Relaxed structures from a DFT study of interstitial H near the interface of pseudomorphic Si0.5Ge0.5 on Si(001)

They can include metastable forms and reference structures, such as a clean host or a free molecule. Learned potentials proposed many of the starting structures, and made any amorphous part.

A periodic cell (Ge60HSi180, charge +1), relaxed in HSE06:
241
Lattice="12.174 0 0 0 12.174 0 0 0 33.1968" pbc="T T T"
Ge 7.908 0.596 0.689
Si 11.591 1.817 0.673
Si 3.045 3.021 0.73
Si 6.672 4.266 0.669
Ge 10.345 5.471 0.664
Ge 1.834 6.669 0.714
Si 5.465 7.968 0.685
Ge 9.116 9.163 0.7
Ge 0.629 10.31 0.699
Si 4.268 11.573 0.726
Ge 6.074 6.111 2.047
Ge 0.026 0.02 2.108
Si 3.653 1.207 2.109
Ge 7.248 2.453 2.105
Ge 10.997 3.627 2.095
Si 2.413 4.813 2.107
Ge 9.788 7.317 2.126
Si 1.23 8.495 2.12
Si 4.896 9.764 2.092
Si 8.478 10.962 2.123
Si 1.865 0.613 3.509
Si 5.443 1.788 3.513
Ge 9.126 3.041 3.516
Si 0.627 4.255 3.513
Ge 4.23 5.472 3.492
Ge 7.9 6.728 3.519
Si 11.64 7.876 3.512
Ge 3.06 9.147 3.501
Si 6.682 10.362 3.506
Ge 10.318 11.555 3.502
Ge 1.224 2.426 4.936
Ge 4.862 3.616 4.936
Si 0.024 6.06 4.877
Si 3.648 7.301 4.891
Si 7.286 8.562 4.886
Ge 10.996 9.698 4.897
Si 2.472 11.003 4.893
Si 6.081 12.17 4.892
Ge 9.724 1.21 4.985
Ge 8.496 4.872 4.958
Si 7.848 0.613 6.318
Si 6.686 4.215 6.345
Ge 10.396 5.475 6.338
Ge 1.845 6.651 6.298
Ge 5.475 7.898 6.277
Ge 9.124 9.083 6.311
Ge 0.652 10.417 6.32
Si 4.268 11.594 6.266
Si 11.576 1.812 6.366
Si 3.037 3.053 6.356
Ge 3.657 1.211 7.733
Si 7.263 2.41 7.705
Si 10.995 3.624 7.714
Si 2.464 4.845 7.737
Ge 6.084 6.047 7.742
Si 9.721 7.274 7.749
Ge 1.2 8.514 7.718
Ge 4.852 9.772 7.684
Ge 8.555 10.983 7.707
Si 0.017 0.035 7.768
Si 5.486 1.86 9.13
Ge 9.13 3.012 9.063
Ge 0.632 4.235 9.148
Si 4.246 5.439 9.137
Si 7.922 6.69 9.112
Ge 6.704 10.358 9.13
Si 10.396 11.533 9.115
Si 1.821 0.619 9.15
Ge 11.529 7.897 9.171
Ge 3.034 9.136 9.156
Ge 9.769 1.172 10.513
Si 4.835 3.634 10.515
Ge 8.521 4.868 10.506
Si 10.919 9.748 10.542
Si 2.389 10.979 10.504
Ge 6.117 0.056 10.552
Si 1.267 2.414 10.565
Si 0.038 6.072 10.554
Ge 3.66 7.255 10.57
Ge 7.317 8.493 10.555
Si 3.058 3.06 11.942
Ge 6.661 4.221 11.935
Ge 10.373 5.491 11.938
Si 9.13 9.177 11.946
Ge 0.586 10.362 11.928
Ge 4.216 11.561 11.902
Si 7.975 0.584 11.958
Ge 11.607 1.804 11.966
Si 1.822 6.634 11.959
Si 5.494 7.871 11.955
Si 3.587 1.214 13.284
Si 7.416 2.412 13.3
Ge 1.215 8.481 13.334
Ge 4.886 9.711 13.332
Si 8.577 10.971 13.347
Ge 10.956 3.655 13.405
Si 2.422 4.844 13.361
Ge 6.072 6.073 13.41
Ge 9.699 7.34 13.358
Si 12.159 12.151 13.382
Ge 5.6 1.472 14.513
Ge 1.818 0.617 14.758
Si 9.107 3.056 14.792
Si 0.628 4.286 14.763
Si 4.188 5.525 14.773
Si 7.918 6.66 14.788
Ge 11.541 7.952 14.805
Ge 3.053 9.096 14.788
Ge 6.755 10.331 14.752
Si 10.363 11.553 14.757
H 5.258 2.784 15.488
Ge 9.736 1.211 16.162
Ge 1.21 2.48 16.191
Si 8.519 4.868 16.166
Ge 0.006 6.078 16.201
Si 3.64 7.291 16.216
Ge 7.327 8.472 16.207
Si 10.944 9.789 16.194
Ge 2.433 10.955 16.21
Si 6.113 12.094 16.235
Si 4.772 3.955 16.393
Si 7.904 0.613 17.576
Si 11.554 1.838 17.589
Si 3.016 3.066 17.639
Si 6.734 4.325 17.608
Si 10.319 5.463 17.57
Si 1.836 6.71 17.598
Si 5.454 7.909 17.581
Si 9.159 9.15 17.582
Si 0.573 10.361 17.584
Si 4.272 11.573 17.589
Si 12.167 0.014 18.941
Si 7.29 2.445 18.93
Si 10.938 3.658 18.942
Si 9.747 7.309 18.928
Si 1.207 8.538 18.939
Si 4.867 9.742 18.942
Si 8.516 10.964 18.941
Si 3.669 1.226 18.951
Si 2.421 4.901 18.981
Si 6.091 6.127 18.976
Si 1.824 0.618 20.294
Si 5.482 1.842 20.311
Si 9.117 3.049 20.298
Si 0.586 4.272 20.311
Si 4.264 5.49 20.321
Si 7.928 6.724 20.311
Si 11.565 7.913 20.299
Si 3.035 9.146 20.297
Si 6.695 10.351 20.3
Si 10.341 11.579 20.299
Si 6.088 0.006 21.657
Si 9.73 1.226 21.66
Si 1.213 2.442 21.655
Si 4.87 3.663 21.672
Si 8.518 4.881 21.656
Si 12.167 6.097 21.669
Si 3.648 7.323 21.662
Si 7.308 8.538 21.67
Si 10.951 9.746 21.651
Si 2.432 10.969 21.657
Si 7.91 0.614 23.019
Si 11.56 1.834 23.013
Si 3.037 3.052 23.016
Si 6.698 4.272 23.022
Si 10.342 5.485 23.02
Si 1.824 6.705 23.019
Si 5.477 7.924 23.018
Si 9.134 9.143 23.023
Si 0.603 10.357 23.01
Si 4.259 11.576 23.013
Si 12.168 0.007 24.371
Si 3.65 1.226 24.371
Si 7.305 2.442 24.375
Si 10.955 3.659 24.374
Si 2.433 4.878 24.374
Si 6.085 6.097 24.377
Si 9.736 7.312 24.377
Si 1.212 8.532 24.372
Si 4.868 9.75 24.372
Si 8.521 10.965 24.379
Si 1.823 0.618 25.726
Si 5.477 1.832 25.728
Si 9.131 3.046 25.733
Si 0.607 4.271 25.731
Si 4.259 5.482 25.73
Si 7.912 6.701 25.735
Si 11.563 7.921 25.733
Si 3.041 9.139 25.726
Si 6.693 10.353 25.731
Si 10.346 11.573 25.735
Si 6.084 0.005 27.084
Si 9.739 1.223 27.094
Si 1.218 2.444 27.085
Si 4.871 3.656 27.087
Si 8.521 4.871 27.09
Si 12.172 6.095 27.091
Si 3.647 7.31 27.082
Si 7.301 8.526 27.089
Si 10.953 9.746 27.092
Si 2.433 10.965 27.081
Si 7.908 0.612 28.444
Si 11.57 1.832 28.446
Si 3.045 3.05 28.443
Si 6.696 4.258 28.448
Si 10.347 5.481 28.447
Si 1.826 6.705 28.446
Si 5.473 7.91 28.438
Si 9.125 9.136 28.448
Si 0.611 10.357 28.44
Si 4.258 11.57 28.439
Si 0.013 0.007 29.802
Si 3.65 1.221 29.799
Si 7.299 2.43 29.809
Si 10.961 3.654 29.805
Si 2.44 4.878 29.801
Si 6.079 6.084 29.799
Si 9.729 7.306 29.801
Si 1.218 8.535 29.799
Si 4.867 9.738 29.788
Si 8.518 10.964 29.805
Si 11.561 7.92 31.144
Si 10.356 11.575 31.147
Si 1.838 0.607 31.17
Si 5.465 1.829 31.166
Si 9.132 3.038 31.156
Si 0.622 4.256 31.156
Si 4.261 5.481 31.17
Si 7.898 6.697 31.157
Si 3.05 9.136 31.156
Si 6.683 10.35 31.151
Si 9.768 1.222 32.516
Si 1.238 2.436 32.53
Si 4.845 3.648 32.535
Si 8.485 4.855 32.5
Si 0.007 6.092 32.482
Si 3.67 7.32 32.518
Si 7.278 8.524 32.508
Si 10.956 9.748 32.494
Si 2.475 10.959 32.526
Si 6.055 12.165 32.511

A periodic cell (Ge60HSi180, net moment 1 μB), relaxed in HSE06:
241
Lattice="12.174 0 0 0 12.174 0 0 0 33.1968" pbc="T T T"
Ge 7.904 0.596 0.69
Si 11.587 1.817 0.674
Si 3.04 3.021 0.733
Si 6.668 4.266 0.67
Ge 10.34 5.47 0.666
Ge 1.83 6.668 0.716
Si 5.461 7.968 0.687
Ge 9.112 9.163 0.701
Ge 0.625 10.309 0.7
Si 4.264 11.573 0.726
Ge 6.067 6.11 2.05
Ge 0.02 0.02 2.111
Si 3.647 1.206 2.112
Ge 7.242 2.453 2.107
Ge 10.991 3.626 2.099
Si 2.407 4.813 2.112
Ge 9.782 7.316 2.128
Si 1.223 8.494 2.124
Si 4.888 9.764 2.094
Si 8.472 10.961 2.125
Si 1.858 0.615 3.513
Si 5.437 1.79 3.515
Ge 9.119 3.04 3.521
Si 0.62 4.256 3.52
Ge 4.222 5.474 3.498
Ge 7.892 6.73 3.523
Si 11.632 7.876 3.517
Ge 3.052 9.15 3.506
Si 6.674 10.364 3.507
Ge 10.311 11.555 3.506
Ge 1.214 2.426 4.944
Ge 4.853 3.617 4.941
Si 0.016 6.063 4.886
Si 3.638 7.305 4.898
Si 7.274 8.564 4.89
Ge 10.985 9.697 4.902
Si 2.46 11.005 4.901
Si 6.073 12.172 4.895
Ge 9.715 1.208 4.991
Ge 8.488 4.873 4.962
Si 7.839 0.612 6.324
Ge 10.384 5.476 6.346
Ge 1.835 6.66 6.31
Ge 5.465 7.903 6.285
Ge 9.108 9.088 6.317
Ge 0.636 10.419 6.328
Si 4.258 11.601 6.27
Si 11.565 1.813 6.375
Si 3.027 3.055 6.364
Si 6.677 4.217 6.35
Ge 3.648 1.214 7.741
Si 7.255 2.411 7.708
Si 10.979 3.624 7.725
Si 2.454 4.849 7.745
Ge 6.071 6.049 7.748
Ge 1.191 8.524 7.734
Ge 4.844 9.782 7.69
Ge 8.539 10.983 7.722
Si 12.171 0.034 7.779
Si 9.704 7.278 7.753
Si 5.482 1.861 9.134
Ge 9.114 3.013 9.079
Si 4.236 5.441 9.147
Si 7.906 6.691 9.124
Si 10.373 11.543 9.137
Si 1.807 0.616 9.152
Ge 0.618 4.236 9.154
Ge 11.508 7.904 9.174
Ge 3.027 9.161 9.169
Ge 6.686 10.364 9.151
Ge 9.733 1.178 10.546
Si 4.833 3.633 10.519
Ge 8.498 4.872 10.521
Si 2.393 11.002 10.534
Ge 6.104 0.065 10.572
Si 1.253 2.408 10.561
Si 0.014 6.077 10.551
Ge 3.654 7.272 10.565
Ge 7.299 8.49 10.571
Si 10.904 9.751 10.554
Si 3.054 3.031 11.926
Ge 10.357 5.484 11.95
Si 1.807 6.65 11.935
Ge 0.578 10.362 11.935
Ge 4.209 11.612 11.946
Si 7.935 0.615 12.006
Ge 11.595 1.806 11.969
Ge 6.641 4.218 11.97
Si 5.469 7.87 11.983
Si 9.111 9.184 11.961
Si 2.406 4.837 13.279
Ge 1.205 8.478 13.339
Ge 4.882 9.735 13.333
Si 3.643 1.263 13.355
Si 7.333 2.415 13.374
Ge 10.949 3.649 13.416
Ge 5.999 6.057 13.444
Ge 9.662 7.333 13.362
Si 8.557 10.982 13.361
Si 12.154 12.153 13.386
Ge 1.822 0.623 14.745
Si 0.648 4.28 14.733
Ge 5.494 1.813 14.771
Si 9.091 3.059 14.78
Si 7.875 6.649 14.811
Ge 11.522 7.945 14.809
Ge 3.058 9.1 14.789
Ge 6.733 10.373 14.774
Si 10.356 11.559 14.76
Si 3.975 5.37 14.988
H 2.708 4.95 15.858
Ge 9.733 1.222 16.163
Ge 1.243 2.485 16.186
Si 4.929 3.618 16.221
Si 8.536 4.863 16.174
Ge 0.04 6.075 16.185
Si 3.675 7.332 16.24
Ge 7.332 8.499 16.203
Si 10.95 9.794 16.193
Ge 2.444 10.965 16.209
Si 6.092 12.17 16.205
Si 7.899 0.602 17.573
Si 11.571 1.843 17.573
Si 3.109 3.041 17.584
Si 6.733 4.265 17.561
Si 10.347 5.463 17.557
Si 1.864 6.728 17.594
Si 5.485 7.918 17.594
Si 9.17 9.147 17.58
Si 0.586 10.359 17.581
Si 4.294 11.573 17.588
Si 0 0.016 18.932
Si 7.314 2.435 18.93
Si 10.955 3.654 18.934
Si 2.466 4.875 18.923
Si 6.098 6.081 18.932
Si 9.759 7.301 18.919
Si 1.206 8.535 18.944
Si 4.876 9.743 18.945
Si 8.522 10.959 18.936
Si 3.663 1.214 18.95
Si 1.83 0.606 20.295
Si 5.49 1.831 20.298
Si 9.135 3.042 20.296
Si 0.624 4.265 20.274
Si 4.274 5.478 20.298
Si 7.927 6.7 20.28
Si 11.567 7.91 20.3
Si 3.04 9.142 20.294
Si 6.703 10.348 20.301
Si 10.349 11.575 20.291
Si 1.223 2.44 21.643
Si 8.529 4.874 21.646
Si 0.012 6.083 21.647
Si 3.659 7.31 21.646
Si 10.955 9.742 21.648
Si 6.097 0.004 21.654
Si 9.743 1.22 21.657
Si 4.88 3.655 21.657
Si 7.314 8.519 21.65
Si 2.436 10.96 21.658
Si 7.919 0.609 23.015
Si 11.573 1.831 23.007
Si 3.047 3.046 23.006
Si 6.706 4.266 23.01
Si 10.357 5.477 23.004
Si 1.834 6.697 23.006
Si 5.484 7.915 23.006
Si 9.135 9.132 23.011
Si 0.608 10.348 23.009
Si 4.266 11.571 23.008
Si 0.002 0.003 24.366
Si 3.655 1.222 24.365
Si 7.311 2.438 24.369
Si 10.961 3.654 24.367
Si 2.439 4.871 24.365
Si 6.091 6.09 24.367
Si 9.746 7.303 24.365
Si 1.218 8.522 24.365
Si 4.874 9.741 24.363
Si 8.525 10.956 24.371
Si 1.829 0.613 25.722
Si 5.482 1.829 25.722
Si 9.136 3.043 25.727
Si 0.612 4.266 25.724
Si 4.265 5.477 25.724
Si 7.919 6.695 25.724
Si 11.568 7.914 25.727
Si 3.046 9.132 25.718
Si 6.697 10.347 25.725
Si 10.35 11.567 25.727
Si 6.087 0 27.079
Si 9.742 1.218 27.088
Si 1.22 2.44 27.081
Si 4.874 3.651 27.083
Si 8.524 4.867 27.085
Si 0.001 6.09 27.087
Si 3.651 7.304 27.076
Si 7.306 8.52 27.082
Si 10.957 9.741 27.086
Si 2.437 10.959 27.075
Si 7.909 0.608 28.44
Si 11.571 1.828 28.441
Si 3.047 3.047 28.44
Si 6.698 4.256 28.444
Si 10.349 5.477 28.444
Si 1.828 6.701 28.442
Si 5.476 7.906 28.433
Si 9.127 9.133 28.443
Si 0.614 10.353 28.436
Si 4.26 11.566 28.436
Si 0.013 0.004 29.799
Si 3.65 1.218 29.796
Si 7.298 2.427 29.806
Si 10.96 3.65 29.803
Si 2.44 4.874 29.799
Si 6.079 6.081 29.797
Si 9.73 7.302 29.799
Si 1.219 8.532 29.797
Si 4.868 9.733 29.784
Si 8.518 10.961 29.802
Si 11.56 7.918 31.143
Si 6.682 10.348 31.149
Si 10.355 11.573 31.146
Si 1.837 0.605 31.169
Si 5.464 1.827 31.165
Si 9.13 3.035 31.155
Si 0.621 4.253 31.155
Si 4.26 5.479 31.169
Si 7.897 6.695 31.156
Si 3.05 9.133 31.154
Si 9.766 1.22 32.515
Si 1.236 2.434 32.53
Si 4.842 3.646 32.536
Si 8.482 4.853 32.5
Si 0.004 6.09 32.482
Si 3.667 7.318 32.519
Si 7.275 8.522 32.508
Si 10.953 9.746 32.493
Si 2.473 10.957 32.526
Si 6.052 12.163 32.511
